Relaxed structures from a DFT study of SiClN(CH3)2 adsorbed on Si-terminated C49-TiSi2(021) (axes a < c < b)

They can include metastable forms and reference structures, such as a clean host or a free molecule. Learned potentials proposed many of the starting structures, and made any amorphous part.

A slab (C2ClH6NSi61Ti30), relaxed in rev-vdW-DF2 with the first 50 atoms held:
101
Lattice="11.7086 0 0 -1.6479 11.592 0 0 0 25" pbc="T T F"
Si 1.822 2.099 6
Si 10.859 4.418 6
Si 8.188 6.736 6
Si 5.517 9.055 6
Si 2.845 11.373 6
Si 8.806 2.053 6.371
Si 6.135 4.371 6.371
Si 3.464 6.689 6.371
Si 0.793 9.008 6.371
Si 9.83 11.326 6.371
Ti 7.108 0.096 7.026
Ti 4.437 2.414 7.026
Ti 1.766 4.732 7.026
Ti -0.906 7.051 7.026
Ti 8.132 9.369 7.026
Ti 11.299 2.226 7.299
Ti 8.627 4.544 7.299
Ti 5.956 6.863 7.299
Ti 3.285 9.181 7.299
Ti 0.614 11.499 7.299
Si 9.6 0.269 7.954
Si 6.929 2.587 7.954
Si 4.258 4.906 7.954
Si 1.586 7.224 7.954
Si -1.085 9.543 7.954
Si 4.876 0.222 8.325
Si 2.205 2.541 8.325
Si -0.466 4.859 8.325
Si 8.571 7.177 8.325
Si 5.9 9.496 8.325
Si 0.732 0.844 9.162
Si 9.77 3.162 9.162
Si 7.098 5.481 9.162
Si 4.427 7.799 9.162
Si 1.756 10.117 9.162
Si 7.717 0.797 9.533
Si 5.045 3.115 9.533
Si 2.374 5.434 9.533
Si -0.297 7.752 9.533
Si 8.74 10.07 9.533
Ti 3.347 1.158 10.188
Ti 0.676 3.477 10.188
Ti 9.713 5.795 10.188
Ti 7.042 8.114 10.188
Ti 4.371 10.432 10.188
Ti 10.209 0.97 10.46
Ti 7.538 3.289 10.46
Ti 4.866 5.607 10.46
Ti 2.195 7.926 10.46
Ti -0.476 10.244 10.46
Si 5.846 1.338 11.13
Si 3.17 3.659 11.129
Si 0.503 5.973 11.133
Si 9.551 8.291 11.129
Si 6.854 10.604 11.158
Si 1.152 1.327 11.516
Si 10.19 3.642 11.513
Si 7.519 5.95 11.502
Si 4.817 8.25 11.49
Si 2.158 10.604 11.498
Si 8.714 1.952 12.317
Si 6.042 4.259 12.32
Si 0.704 8.898 12.322
Si 9.746 11.221 12.321
Si 3.382 6.617 12.42
Si 3.927 1.836 12.778
Si 1.261 4.141 12.796
Si 10.301 6.457 12.808
Si 7.691 8.773 12.806
Si 4.939 11.148 12.845
Ti 11.255 2.18 13.338
Ti 8.584 4.492 13.332
Ti 5.948 6.802 13.297
Ti 3.232 9.188 13.334
Ti 0.574 11.45 13.344
Ti 6.452 2.062 13.61
Ti 3.79 4.362 13.589
Ti 1.117 6.667 13.584
Ti 10.175 9.004 13.617
Ti 7.506 11.341 13.575
Si -0.539 4.76 14.35
Si 8.505 7.056 14.345
Si 5.806 9.313 14.258
Si 4.724 0.172 14.366
Si 2.149 2.442 14.351
Si 8.892 2.147 14.628
Si 6.216 4.476 14.637
Si 0.909 9.091 14.64
Si 9.911 11.43 14.636
Si 3.588 6.667 14.822
Si 3.686 8.807 15.769
N 5.482 9.262 16.2
H 5.045 11.349 16.31
H 6.149 7.267 16.519
H 6.691 10.885 16.844
C 5.629 10.593 16.853
C 6.248 8.257 16.982
H 7.313 8.537 17.003
Cl 2.747 9.067 17.632
H 5.267 10.532 17.89
H 5.85 8.227 18.008

A slab (C2ClH6NSi61Ti30), relaxed in rev-vdW-DF2 with the first 50 atoms held:
101
Lattice="11.7086 0 0 -1.6479 11.592 0 0 0 25" pbc="T T F"
Si 1.822 2.099 6
Si 10.859 4.418 6
Si 8.188 6.736 6
Si 5.517 9.055 6
Si 2.845 11.373 6
Si 8.806 2.053 6.371
Si 6.135 4.371 6.371
Si 3.464 6.689 6.371
Si 0.793 9.008 6.371
Si 9.83 11.326 6.371
Ti 7.108 0.096 7.026
Ti 4.437 2.414 7.026
Ti 1.766 4.732 7.026
Ti -0.906 7.051 7.026
Ti 8.132 9.369 7.026
Ti 11.299 2.226 7.299
Ti 8.627 4.544 7.299
Ti 5.956 6.863 7.299
Ti 3.285 9.181 7.299
Ti 0.614 11.499 7.299
Si 9.6 0.269 7.954
Si 6.929 2.587 7.954
Si 4.258 4.906 7.954
Si 1.586 7.224 7.954
Si -1.085 9.543 7.954
Si 4.876 0.222 8.325
Si 2.205 2.541 8.325
Si -0.466 4.859 8.325
Si 8.571 7.177 8.325
Si 5.9 9.496 8.325
Si 0.732 0.844 9.162
Si 9.77 3.162 9.162
Si 7.098 5.481 9.162
Si 4.427 7.799 9.162
Si 1.756 10.117 9.162
Si 7.717 0.797 9.533
Si 5.045 3.115 9.533
Si 2.374 5.434 9.533
Si -0.297 7.752 9.533
Si 8.74 10.07 9.533
Ti 3.347 1.158 10.188
Ti 0.676 3.477 10.188
Ti 9.713 5.795 10.188
Ti 7.042 8.114 10.188
Ti 4.371 10.432 10.188
Ti 10.209 0.97 10.46
Ti 7.538 3.289 10.46
Ti 4.866 5.607 10.46
Ti 2.195 7.926 10.46
Ti -0.476 10.244 10.46
Si 5.848 1.331 11.135
Si 3.169 3.664 11.13
Si 0.5 5.971 11.135
Si 9.551 8.287 11.132
Si 6.86 10.611 11.153
Si 1.15 1.323 11.515
Si 10.185 3.641 11.514
Si 7.508 5.955 11.511
Si 4.821 8.269 11.51
Si 2.167 10.591 11.515
Si 8.713 1.944 12.32
Si 6.038 4.257 12.324
Si 3.362 6.58 12.314
Si 0.7 8.899 12.34
Si 9.742 11.218 12.324
Si 3.923 1.852 12.773
Si 1.257 4.139 12.812
Si 10.292 6.452 12.822
Si 7.659 8.764 12.782
Si 4.949 11.09 12.833
Ti 11.25 2.173 13.333
Ti 8.578 4.485 13.333
Ti 5.916 6.808 13.312
Ti 0.574 11.455 13.345
Ti 3.21 9.138 13.378
Ti 6.457 2.043 13.615
Ti 3.783 4.401 13.613
Ti 1.135 6.665 13.588
Ti 10.163 8.999 13.623
Ti 7.501 11.331 13.609
Si 4.735 0.179 14.34
Si 2.148 2.444 14.359
Si -0.538 4.753 14.36
Si 8.477 7.074 14.353
Si 5.896 9.368 14.384
Si 8.888 2.143 14.632
Si 6.211 4.468 14.635
Si 9.921 11.424 14.639
Si 3.544 6.769 14.719
Si 0.896 9.093 14.662
Si 3.986 9.222 15.771
H 6.026 7.158 16.544
N 3.929 7.501 16.535
H 1.842 7.642 16.95
C 5.16 7.019 17.205
H 5.054 5.948 17.441
C 2.761 7.274 17.428
Cl 3.866 10.402 17.509
H 2.656 6.194 17.611
H 5.316 7.588 18.135
H 2.91 7.804 18.38

A slab (C2ClH6NSi61Ti30), relaxed in rev-vdW-DF2 with the first 50 atoms held:
101
Lattice="11.7086 0 0 -1.6479 11.592 0 0 0 25" pbc="T T F"
Si 1.822 2.099 6
Si 10.859 4.418 6
Si 8.188 6.736 6
Si 5.517 9.055 6
Si 2.845 11.373 6
Si 8.806 2.053 6.371
Si 6.135 4.371 6.371
Si 3.464 6.689 6.371
Si 0.793 9.008 6.371
Si 9.83 11.326 6.371
Ti 7.108 0.096 7.026
Ti 4.437 2.414 7.026
Ti 1.766 4.732 7.026
Ti -0.906 7.051 7.026
Ti 8.132 9.369 7.026
Ti 11.299 2.226 7.299
Ti 8.627 4.544 7.299
Ti 5.956 6.863 7.299
Ti 3.285 9.181 7.299
Ti 0.614 11.499 7.299
Si 9.6 0.269 7.954
Si 6.929 2.587 7.954
Si 4.258 4.906 7.954
Si 1.586 7.224 7.954
Si -1.085 9.543 7.954
Si 4.876 0.222 8.325
Si 2.205 2.541 8.325
Si -0.466 4.859 8.325
Si 8.571 7.177 8.325
Si 5.9 9.496 8.325
Si 0.732 0.844 9.162
Si 9.77 3.162 9.162
Si 7.098 5.481 9.162
Si 4.427 7.799 9.162
Si 1.756 10.117 9.162
Si 7.717 0.797 9.533
Si 5.045 3.115 9.533
Si 2.374 5.434 9.533
Si -0.297 7.752 9.533
Si 8.74 10.07 9.533
Ti 3.347 1.158 10.188
Ti 0.676 3.477 10.188
Ti 9.713 5.795 10.188
Ti 7.042 8.114 10.188
Ti 4.371 10.432 10.188
Ti 10.209 0.97 10.46
Ti 7.538 3.289 10.46
Ti 4.866 5.607 10.46
Ti 2.195 7.926 10.46
Ti -0.476 10.244 10.46
Si 5.841 1.337 11.137
Si 3.174 3.654 11.137
Si 0.499 5.976 11.137
Si 9.536 8.289 11.125
Si 6.878 10.608 11.133
Si 1.135 1.325 11.504
Si 10.188 3.636 11.521
Si 7.515 5.958 11.516
Si 4.841 8.279 11.517
Si 2.178 10.595 11.517
Si 8.721 1.938 12.334
Si 6.04 4.262 12.323
Si 3.365 6.586 12.328
Si 9.74 11.214 12.301
Si 0.714 8.945 12.409
Si 3.937 1.838 12.814
Si 1.248 4.15 12.792
Si 10.287 6.453 12.803
Si 7.609 8.774 12.809
Si 4.986 11.096 12.78
Ti 11.265 2.161 13.348
Ti 8.574 4.485 13.337
Ti 5.905 6.801 13.332
Ti 0.58 11.491 13.339
Ti 3.263 9.142 13.353
Ti 10.124 9.001 13.541
Ti 6.471 2.047 13.614
Ti 3.783 4.372 13.626
Ti 1.101 6.688 13.601
Ti 7.536 11.309 13.615
Si 4.85 0.104 14.327
Si 2.097 2.464 14.346
Si 8.486 7.084 14.35
Si -0.542 4.751 14.354
Si 5.82 9.417 14.364
Si 8.9 2.14 14.65
Si 6.214 4.463 14.635
Si 3.542 6.785 14.645
Si 9.929 11.342 14.713
Si 0.835 9.011 14.806
Si 0.696 11.145 15.825
N -1.046 11.344 16.557
H 0.79 1.866 16.728
H 10.251 9.269 16.788
C 0.383 1.02 17.299
H 11.01 1.171 17.442
C 10.144 10.203 17.355
Cl 1.866 11.459 17.543
H 9.075 10.364 17.567
H 0.885 0.971 18.276
H -1.004 10.131 18.301

A slab (C2ClH6NSi61Ti30), relaxed in rev-vdW-DF2 with the first 50 atoms held:
101
Lattice="11.7086 0 0 -1.6479 11.592 0 0 0 25" pbc="T T F"
Si 1.822 2.099 6
Si 10.859 4.418 6
Si 8.188 6.736 6
Si 5.517 9.055 6
Si 2.845 11.373 6
Si 8.806 2.053 6.371
Si 6.135 4.371 6.371
Si 3.464 6.689 6.371
Si 0.793 9.008 6.371
Si 9.83 11.326 6.371
Ti 7.108 0.096 7.026
Ti 4.437 2.414 7.026
Ti 1.766 4.732 7.026
Ti -0.906 7.051 7.026
Ti 8.132 9.369 7.026
Ti 11.299 2.226 7.299
Ti 8.627 4.544 7.299
Ti 5.956 6.863 7.299
Ti 3.285 9.181 7.299
Ti 0.614 11.499 7.299
Si 9.6 0.269 7.954
Si 6.929 2.587 7.954
Si 4.258 4.906 7.954
Si 1.586 7.224 7.954
Si -1.085 9.543 7.954
Si 4.876 0.222 8.325
Si 2.205 2.541 8.325
Si -0.466 4.859 8.325
Si 8.571 7.177 8.325
Si 5.9 9.496 8.325
Si 0.732 0.844 9.162
Si 9.77 3.162 9.162
Si 7.098 5.481 9.162
Si 4.427 7.799 9.162
Si 1.756 10.117 9.162
Si 7.717 0.797 9.533
Si 5.045 3.115 9.533
Si 2.374 5.434 9.533
Si -0.297 7.752 9.533
Si 8.74 10.07 9.533
Ti 3.347 1.158 10.188
Ti 0.676 3.477 10.188
Ti 9.713 5.795 10.188
Ti 7.042 8.114 10.188
Ti 4.371 10.432 10.188
Ti 10.209 0.97 10.46
Ti 7.538 3.289 10.46
Ti 4.866 5.607 10.46
Ti 2.195 7.926 10.46
Ti -0.476 10.244 10.46
Si 5.841 1.337 11.139
Si 3.187 3.637 11.13
Si 0.495 5.99 11.112
Si 9.541 8.285 11.141
Si 6.867 10.608 11.133
Si 1.128 1.285 11.489
Si 10.147 3.625 11.494
Si 7.512 5.95 11.519
Si 4.846 8.276 11.514
Si 2.168 10.588 11.507
Si 8.689 1.934 12.323
Si 6.037 4.267 12.332
Si 3.378 6.587 12.326
Si 0.698 8.894 12.32
Si 9.728 11.2 12.324
Si 1.265 4.152 12.673
Si 7.622 8.774 12.81
Si 4.951 11.093 12.803
Si 3.939 1.819 12.876
Si 10.308 6.459 12.875
Ti 11.233 2.178 13.288
Ti 3.233 9.126 13.337
Ti 0.571 11.422 13.341
Ti 8.575 4.49 13.375
Ti 5.915 6.803 13.351
Ti 6.451 2.043 13.612
Ti 3.741 4.384 13.594
Ti 1.142 6.686 13.551
Ti 10.156 8.995 13.614
Ti 7.49 11.324 13.609
Si 1.966 2.32 14.299
Si -0.448 4.648 14.318
Si 4.812 0.093 14.376
Si 8.486 7.087 14.378
Si 5.83 9.412 14.368
Si 8.872 2.14 14.642
Si 6.185 4.458 14.647
Si 0.867 9.096 14.639
Si 9.924 11.431 14.636
Si 3.594 6.854 14.659
Si 1.916 4.702 15.46
N 1.847 2.859 16.158
H 3.972 2.893 16.332
H -0.249 2.662 16.45
C 3.098 2.542 16.901
H 3.175 1.452 17.034
C 0.689 2.427 16.971
H 0.739 1.34 17.15
Cl 1.878 5.662 17.365
H 0.714 2.958 17.935
H 3.078 3.04 17.881

A slab (C2ClH6NSi61Ti30), relaxed in rev-vdW-DF2 with the first 50 atoms held:
101
Lattice="11.7086 0 0 -1.6479 11.592 0 0 0 25" pbc="T T F"
Si 1.822 2.099 6
Si 10.859 4.418 6
Si 8.188 6.736 6
Si 5.517 9.055 6
Si 2.845 11.373 6
Si 8.806 2.053 6.371
Si 6.135 4.371 6.371
Si 3.464 6.689 6.371
Si 0.793 9.008 6.371
Si 9.83 11.326 6.371
Ti 7.108 0.096 7.026
Ti 4.437 2.414 7.026
Ti 1.766 4.732 7.026
Ti -0.906 7.051 7.026
Ti 8.132 9.369 7.026
Ti 11.299 2.226 7.299
Ti 8.627 4.544 7.299
Ti 5.956 6.863 7.299
Ti 3.285 9.181 7.299
Ti 0.614 11.499 7.299
Si 9.6 0.269 7.954
Si 6.929 2.587 7.954
Si 4.258 4.906 7.954
Si 1.586 7.224 7.954
Si -1.085 9.543 7.954
Si 4.876 0.222 8.325
Si 2.205 2.541 8.325
Si -0.466 4.859 8.325
Si 8.571 7.177 8.325
Si 5.9 9.496 8.325
Si 0.732 0.844 9.162
Si 9.77 3.162 9.162
Si 7.098 5.481 9.162
Si 4.427 7.799 9.162
Si 1.756 10.117 9.162
Si 7.717 0.797 9.533
Si 5.045 3.115 9.533
Si 2.374 5.434 9.533
Si -0.297 7.752 9.533
Si 8.74 10.07 9.533
Ti 3.347 1.158 10.188
Ti 0.676 3.477 10.188
Ti 9.713 5.795 10.188
Ti 7.042 8.114 10.188
Ti 4.371 10.432 10.188
Ti 10.209 0.97 10.46
Ti 7.538 3.289 10.46
Ti 4.866 5.607 10.46
Ti 2.195 7.926 10.46
Ti -0.476 10.244 10.46
Si 5.84 1.35 11.121
Si 3.173 3.657 11.133
Si 0.503 5.972 11.122
Si 9.543 8.293 11.126
Si 6.864 10.606 11.151
Si 1.152 1.326 11.517
Si 10.19 3.646 11.516
Si 7.516 5.958 11.514
Si 4.837 8.261 11.511
Si 2.168 10.609 11.508
Si 8.716 1.955 12.321
Si 6.04 4.262 12.31
Si 0.703 8.908 12.313
Si 9.747 11.222 12.323
Si 3.392 6.604 12.395
Si 3.92 1.825 12.803
Si 1.254 4.145 12.789
Si 10.296 6.456 12.785
Si 7.653 8.754 12.818
Si 4.917 11.133 12.798
Ti 11.257 2.179 13.34
Ti 8.574 4.492 13.341
Ti 5.945 6.791 13.345
Ti 3.222 9.154 13.304
Ti 0.572 11.439 13.347
Ti 6.454 2.047 13.608
Ti 3.78 4.363 13.593
Ti 1.103 6.679 13.57
Ti 10.167 8.991 13.605
Ti 7.509 11.353 13.594
Si 8.54 7.037 14.345
Si 5.84 9.48 14.276
Si 4.761 0.151 14.361
Si 2.124 2.455 14.356
Si -0.545 4.774 14.352
Si 8.888 2.153 14.636
Si 6.192 4.453 14.623
Si 0.888 9.071 14.635
Si 9.921 11.417 14.638
Si 3.417 6.719 14.772
Si 4.733 8.273 15.938
H 7.395 8.932 16.732
N 5.955 7.383 16.801
H 4.726 5.693 17.139
Cl 3.633 9.427 17.334
H 7.965 7.397 17.441
C 7.104 8.084 17.37
C 5.571 6.223 17.603
H 6.421 5.523 17.677
H 6.88 8.468 18.383
H 5.277 6.518 18.628
